Computed properties of Ba2GaFeO4F2 (I4/mmm)

This crystal was built from BaGaO2F (P4/mmm; itself a randomly generated crystal) by replacing 50% of the Ga by Sc in an ordered pattern, then replacing Sc by Fe.

Structure relaxed by LDA in the program Quantum ESPRESSO. Relaxed separately: the machine-learned potential CHGNet 0.3.0 and r2SCAN (VASP).

Computing times, on virtual CPUs of a shared server
Method | k-points | One run
LDA (Quantum ESPRESSO) | 8×8×8 | 2.1 min on 16 CPUs
r2SCAN (VASP) | 8×8×8 | not given
CHGNet 0.3.0 | n/a | under 1 s on 1 CPU
One run is the wall time to compute the 10-atom cell from scratch, at fixed geometry with those k-points, plus any analysis of its bands, orbitals and charges, which differs between methods.

The density of states is a broadened average over interpolated bands, and can be 20% or more from the value at the Fermi level itself. The spins were started parallel, and another order may lie lower.

The crystal is tetragonal (I4/mmm). Its primitive cell in extended XYZ format, in Å:
10
Lattice="2.7034 2.7843 -3.8808 -2.7034 -2.7843 -3.8808 -2.9717 2.8853 3.8808" pbc="T T T"
O 0 0 -5.826
O 0 0 -1.936
O -1.355 -1.396 -3.881
O 1.355 1.396 -3.881
F -1.51 1.466 0
F -1.462 1.419 -3.881
Fe 0 0 0
Ga 0 0 -3.881
Ba -2.838 0.051 -1.94
Ba -0.134 2.835 -1.94

Property | Method and value
Band gap (eV) | LDA gives 0.00, r2SCAN gives 0.45
Formation energy (eV/atom) | LDA gives −2.677
Spin moment per atom (μB) | LDA gives 0.43, r2SCAN gives 0.50
Volume per atom (Å³) | LDA gives 12.48, CHGNet 0.3.0 gives 13.62, r2SCAN gives 13.10
Density of states at E_F (states/eV per atom) | LDA gives 0.40

It has no band gap in LDA, and the states at the Fermi level are mainly Fe d. In VASP, LDA gives a density of states at E_F of 0.49 states/eV per atom. Local-orbital PBE in the program SIESTA disagrees on the density of states at E_F, giving 0.21 states/eV per atom.

At 0 K, CHGNet 0.3.0 finds it unstable, with imaginary vibration at the zone centre (down to 192i cm⁻¹).